Relaxed structures: F-43m SiC(110) on I-42d CuGaSe2(110)

6 cells of SiC(110) on 2 of CuGaSe2(110), with [1-1-1] along [1-10]; the film is strained by +5.0% and +3.6% in the plane and −1.0% along its normal. The learned potential PET-MAD placed the film on the substrate, for up to three pairs of terminations. DFT then relaxed up to 6 Å on each side of the interface, with the rest of the substrate held and the rest of the film rigid, and the same atoms of each slab alone.

The interface (72 C, 24 Cu, 24 Ga, 48 Se and 72 Si atoms), relaxed in r2SCAN+rVV10:
240
Lattice="4.6083 6.4309 0 -8.9742 6.4309 0 0 0 53.76" pbc="T T F"
Se -3.401 2.473 6.638
Se -5.584 8.904 6.638
Se -7.938 5.701 6.979
Se -1.146 5.7 6.979
Cu -1.494 3.41 7.583
Ga -5.898 6.819 7.558
Ga 0.893 6.819 7.558
Cu -3.676 9.841 7.583
Cu -6.474 9.459 8.779
Cu 0.317 9.459 8.779
Se 0.098 2.423 8.992
Se -4.485 5.522 8.988
Se 2.306 5.522 8.988
Ga -2.25 6.434 8.977
Ga 4.541 6.435 8.977
Se -2.085 8.853 8.992
Ga -1.067 3.226 10.947
Cu -5.586 6.423 10.933
Cu 1.205 6.423 10.933
Se -5.537 8.832 10.923
Se 1.254 8.832 10.923
Ga -3.25 9.657 10.947
Se -7.863 5.647 10.967
Se -1.071 5.647 10.967
Cu 0 0 12.926
Se 0.021 2.399 12.941
Ga -4.487 3.215 12.926
Ga 2.304 3.215 12.926
Se -4.448 5.639 12.911
Se 2.343 5.639 12.911
Cu -2.183 6.431 12.926
Se -2.161 8.83 12.941
Se -3.356 2.424 14.919
Cu -1.091 3.215 14.904
Se -1.07 5.615 14.889
Ga -5.579 6.431 14.904
Ga 1.213 6.431 14.904
Se -5.539 8.855 14.919
Cu -3.274 9.646 14.904
Se -3.253 12.045 14.889
Ga 0 0 16.882
Se 0.039 2.424 16.867
Cu -4.487 3.215 16.882
Cu 2.304 3.215 16.882
Se -4.466 5.615 16.897
Se 2.326 5.615 16.897
Ga -2.183 6.431 16.882
Se -2.144 8.855 16.867
Se -5.557 8.83 18.844
Se 1.234 8.83 18.844
Ga -1.091 3.215 18.86
Se -7.843 5.639 18.875
Se -1.052 5.639 18.875
Cu -5.579 6.431 18.86
Cu 1.213 6.431 18.86
Ga -3.274 9.646 18.86
Cu 0 0 20.838
Ga -4.487 3.215 20.838
Ga 2.304 3.215 20.838
Se -4.448 5.639 20.822
Se 2.343 5.639 20.822
Cu -2.183 6.431 20.838
Se 0.021 2.399 20.853
Se -2.161 8.83 20.853
Se -3.356 2.424 22.831
Cu -1.091 3.215 22.816
Se -1.07 5.615 22.8
Ga -5.579 6.431 22.816
Ga 1.213 6.431 22.816
Se -5.539 8.855 22.831
Cu -3.274 9.646 22.816
Se -3.253 12.045 22.8
Se -2.09 8.902 24.717
Se 0.041 2.445 24.831
Cu -4.434 3.188 24.802
Cu 2.298 3.266 24.799
Se -4.426 5.577 24.777
Se 2.344 5.651 24.805
Ga -8.952 6.447 24.798
Ga -2.171 6.484 24.783
Cu -5.675 6.443 26.575
Ga -1.209 3.326 26.722
Se -1.017 5.679 26.737
Cu 1.223 6.476 26.747
Se -5.48 8.787 26.692
Ga -3.288 9.651 26.675
Se -7.922 5.677 26.858
Se 1.14 8.891 26.852
Se -1.994 8.426 28.419
Se 2.39 5.14 28.47
Ga -4.691 3.554 28.753
Cu 4.233 6.644 28.819
Se -5.382 5.956 28.989
Se -0.891 2.63 29.055
Ga -5.728 9.329 29.097
Cu -1.138 6.064 29.222
Si -2.855 5.018 30.466
Si 1.342 5.026 30.501
C -4.144 6.514 30.532
C 0.383 6.621 30.52
Si -3.127 8.204 30.502
C -4.135 9.79 30.477
C 0.346 3.311 30.556
C -3.989 3.376 30.568
C -8.489 6.608 30.595
Si -7.444 8.202 30.553
Si -3.065 11.429 30.61
Si 1.434 8.163 30.678
C -1.896 1.723 32.038
C -6.393 4.931 32.005
C 2.622 4.963 31.966
Si -5.291 6.558 32.046
Si -0.754 6.584 32.013
Si 3.816 6.57 31.981
C -1.865 8.179 31.952
Si -5.245 9.803 32.038
Si -0.679 9.788 31.974
Si -0.809 3.353 32.062
C -1.844 4.969 32.089
C -6.328 8.19 32.087
C -4.166 3.35 33.537
Si 1.494 4.978 33.536
C -4.122 6.572 33.546
Si -2.991 8.189 33.527
C 0.37 3.355 33.558
Si -3.021 4.964 33.555
C -8.652 6.57 33.551
C 0.396 6.591 33.557
Si -7.508 8.177 33.565
Si 1.538 8.169 33.57
C -4.084 9.803 33.553
Si -2.948 11.389 33.557
C -1.907 1.755 35.077
Si -0.78 3.366 35.083
C -6.398 4.972 35.07
C -1.881 4.97 35.085
C 2.647 4.967 35.065
Si -5.265 6.579 35.076
Si -0.743 6.576 35.076
Si 3.791 6.569 35.071
C -6.365 8.185 35.089
C -1.844 8.184 35.06
Si -5.229 9.791 35.074
Si -0.702 9.788 35.064
C -4.162 3.364 36.597
C 0.365 3.364 36.597
Si -3.025 4.97 36.597
Si 1.503 4.97 36.597
C -8.649 6.579 36.597
C -4.122 6.579 36.597
C 0.406 6.579 36.597
Si -7.512 8.185 36.597
Si -2.984 8.185 36.597
Si 1.543 8.185 36.597
C -4.081 9.795 36.597
Si -2.944 11.401 36.597
C -1.918 1.756 38.119
Si -0.781 3.362 38.119
C -6.405 4.971 38.119
C -1.878 4.971 38.119
C 2.65 4.972 38.119
Si -5.268 6.578 38.119
Si -0.741 6.578 38.119
Si 3.787 6.578 38.119
C -6.365 8.187 38.119
C -1.838 8.187 38.119
Si -5.228 9.793 38.119
Si -0.7 9.793 38.119
C -4.162 3.364 39.641
C 0.365 3.364 39.641
Si -3.025 4.97 39.641
Si 1.503 4.97 39.641
C -8.649 6.579 39.641
C -4.122 6.579 39.641
C 0.406 6.579 39.641
Si -7.512 8.185 39.641
Si -2.984 8.185 39.641
Si 1.543 8.185 39.641
C -4.081 9.795 39.641
Si -2.944 11.401 39.641
C -1.918 1.756 41.163
Si -0.781 3.362 41.163
C -6.405 4.971 41.163
C -1.878 4.971 41.163
C 2.65 4.972 41.163
Si -5.268 6.578 41.163
Si -0.741 6.578 41.163
Si 3.787 6.578 41.163
C -6.365 8.187 41.163
C -1.838 8.187 41.163
Si -5.228 9.793 41.163
Si -0.7 9.793 41.163
C -4.156 3.367 42.686
C 0.371 3.367 42.686
Si -3.022 4.972 42.685
Si 1.506 4.972 42.685
C -8.643 6.582 42.686
C -4.116 6.582 42.686
C 0.412 6.582 42.686
Si -7.509 8.188 42.685
Si -2.981 8.188 42.685
Si 1.546 8.188 42.685
C -4.075 9.798 42.686
Si -2.941 11.403 42.685
C -1.923 1.758 44.207
Si -0.785 3.363 44.187
C -6.41 4.974 44.207
C -1.883 4.974 44.207
C 2.645 4.974 44.207
Si -5.272 6.579 44.187
Si -0.744 6.579 44.187
Si 3.783 6.579 44.187
C -6.37 8.189 44.207
C -1.842 8.189 44.207
Si -5.231 9.794 44.187
Si -0.704 9.794 44.187
C -4.12 3.361 45.766
C 0.408 3.361 45.766
Si -3.023 4.967 45.781
Si 1.504 4.967 45.781
C -8.607 6.577 45.766
C -4.079 6.577 45.766
C 0.448 6.577 45.766
Si -7.51 8.183 45.781
Si -2.983 8.183 45.781
Si 1.545 8.183 45.781
C -4.039 9.792 45.766
Si -2.942 11.398 45.781
Si -1.004 3.358 46.974
Si -5.492 6.573 46.974
Si -0.964 6.573 46.974
Si 3.563 6.573 46.974
Si -5.451 9.789 46.974
Si -0.924 9.789 46.974
C -1.817 1.756 47.158
C -6.304 4.971 47.158
C -1.776 4.971 47.158
C 2.751 4.971 47.158
C -6.263 8.186 47.158
C -1.736 8.186 47.158

The strained slab of F-43m SiC(110) alone (72 C and 72 Si atoms), relaxed in r2SCAN+rVV10:
144
Lattice="4.6083 6.4309 0 -8.9742 6.4309 0 0 0 30.24" pbc="T T F"
C -4.016 3.392 6.826
C 0.509 3.394 6.827
C -8.51 6.607 6.826
C -3.972 6.608 6.824
C 0.547 6.608 6.823
C -3.936 9.824 6.824
Si -3.179 4.992 7
Si 1.345 4.995 7.001
Si -7.674 8.207 7.004
Si -3.138 8.209 6.999
Si 1.386 8.206 6.999
Si -3.103 11.424 7.002
C -1.823 1.781 8.227
Si -0.73 3.386 8.209
C -6.312 4.993 8.231
C -1.784 4.995 8.234
C 2.745 4.995 8.228
Si -5.212 6.599 8.206
Si -0.688 6.599 8.207
Si 3.837 6.601 8.211
C -6.271 8.21 8.231
C -1.74 8.209 8.231
Si -5.174 9.818 8.207
Si -0.646 9.815 8.208
C -4.12 3.382 9.788
C 0.402 3.391 9.79
Si -2.987 4.993 9.8
Si 1.547 4.992 9.798
C -8.606 6.599 9.788
C -4.084 6.602 9.792
C 0.439 6.596 9.794
Si -7.474 8.211 9.801
Si -2.943 8.206 9.798
Si 1.584 8.202 9.796
C -4.046 9.811 9.791
Si -2.906 11.417 9.798
C -1.864 1.776 11.31
Si -0.724 3.381 11.309
C -6.353 4.991 11.31
C -1.824 4.986 11.31
C 2.706 4.999 11.311
Si -5.213 6.596 11.31
Si -0.691 6.596 11.314
Si 3.848 6.601 11.306
C -6.309 8.207 11.31
C -1.784 8.208 11.31
Si -5.175 9.816 11.311
Si -0.644 9.813 11.307
C -4.114 3.384 12.839
C 0.413 3.384 12.839
Si -2.977 4.99 12.839
Si 1.55 4.99 12.839
C -8.601 6.599 12.839
C -4.074 6.599 12.839
C 0.454 6.599 12.839
Si -7.464 8.205 12.839
Si -2.937 8.205 12.839
Si 1.591 8.205 12.839
C -4.033 9.815 12.839
Si -2.896 11.421 12.839
C -1.871 1.776 14.361
Si -0.733 3.382 14.361
C -6.358 4.992 14.361
C -1.83 4.992 14.361
C 2.697 4.992 14.361
Si -5.221 6.598 14.361
Si -0.693 6.598 14.361
Si 3.834 6.598 14.361
C -6.317 8.207 14.361
C -1.79 8.207 14.361
Si -5.18 9.813 14.361
Si -0.653 9.813 14.361
C -4.114 3.384 15.883
C 0.413 3.384 15.883
Si -2.977 4.99 15.883
Si 1.55 4.99 15.883
C -8.601 6.599 15.883
C -4.074 6.599 15.883
C 0.454 6.599 15.883
Si -7.464 8.205 15.883
Si -2.937 8.205 15.883
Si 1.591 8.205 15.883
C -4.033 9.815 15.883
Si -2.896 11.421 15.883
C -1.871 1.776 17.405
Si -0.733 3.382 17.405
C -6.358 4.992 17.405
C -1.83 4.992 17.405
C 2.697 4.992 17.405
Si -5.221 6.598 17.405
Si -0.693 6.598 17.405
Si 3.834 6.598 17.405
C -6.317 8.207 17.405
C -1.79 8.207 17.405
Si -5.18 9.813 17.405
Si -0.653 9.813 17.405
C -4.108 3.387 18.928
C 0.419 3.387 18.928
Si -2.974 4.992 18.927
Si 1.553 4.992 18.927
C -8.595 6.602 18.928
C -4.068 6.602 18.928
C 0.46 6.602 18.928
Si -7.461 8.208 18.927
Si -2.934 8.208 18.927
Si 1.594 8.208 18.927
C -4.027 9.818 18.928
Si -2.893 11.423 18.927
C -1.875 1.778 20.449
Si -0.737 3.383 20.429
C -6.362 4.994 20.449
C -1.835 4.994 20.449
C 2.692 4.994 20.449
Si -5.224 6.599 20.429
Si -0.696 6.599 20.429
Si 3.831 6.599 20.429
C -6.322 8.209 20.449
C -1.795 8.209 20.449
Si -5.183 9.814 20.429
Si -0.656 9.814 20.429
C -4.072 3.382 22.008
C 0.455 3.381 22.008
Si -2.975 4.987 22.023
Si 1.552 4.987 22.023
C -8.559 6.597 22.008
C -4.032 6.597 22.008
C 0.496 6.597 22.008
Si -7.462 8.203 22.023
Si -2.935 8.203 22.023
Si 1.593 8.203 22.023
C -3.991 9.812 22.008
Si -2.894 11.418 22.023
Si -0.957 3.378 23.216
Si -5.444 6.593 23.216
Si -0.916 6.593 23.216
Si 3.611 6.593 23.216
Si -5.403 9.809 23.216
Si -0.876 9.809 23.216
C -1.769 1.776 23.4
C -6.256 4.991 23.4
C -1.728 4.991 23.4
C 2.799 4.991 23.4
C -6.215 8.206 23.4
C -1.688 8.206 23.4
